Relaxed structures from a DFT study of gaseous SO2Br2; name: dibromodioxosulfur

They can include metastable forms and fragments. An ion may have rearranged or come apart. Learned potentials proposed many of the starting structures.

The neutral form of SO2Br2 (2 Br, 2 O and 1 S atoms, singlet), relaxed in ωB97X-D3(BJ):
5
pbc="F F F"
S -0.158 0.233 0.033
O -0.1 1.239 -0.966
O -0.976 0.345 1.187
Br 1.879 -0.166 0.698
Br -0.645 -1.651 -0.952

The cation of SO2Br2 (2 Br, 2 O and 1 S atoms, charge +1, doublet), relaxed in ωB97X-D3(BJ):
5
pbc="F F F"
S -0.138 0.414 -0.074
O -1.459 0.548 -0.531
O 0.797 1.429 0.183
Br 0.858 -1.281 -1.133
Br -0.057 -1.11 1.555

The anion of SO2Br2 (2 Br, 2 O and 1 S atoms, charge -1, doublet), relaxed in ωB97X-D3(BJ):
5
pbc="F F F"
S -0.093 0.198 0.046
O 0.035 1.315 -0.853
O -0.845 0.41 1.255
Br 2.259 -0.348 0.793
Br -1.356 -1.574 -1.241
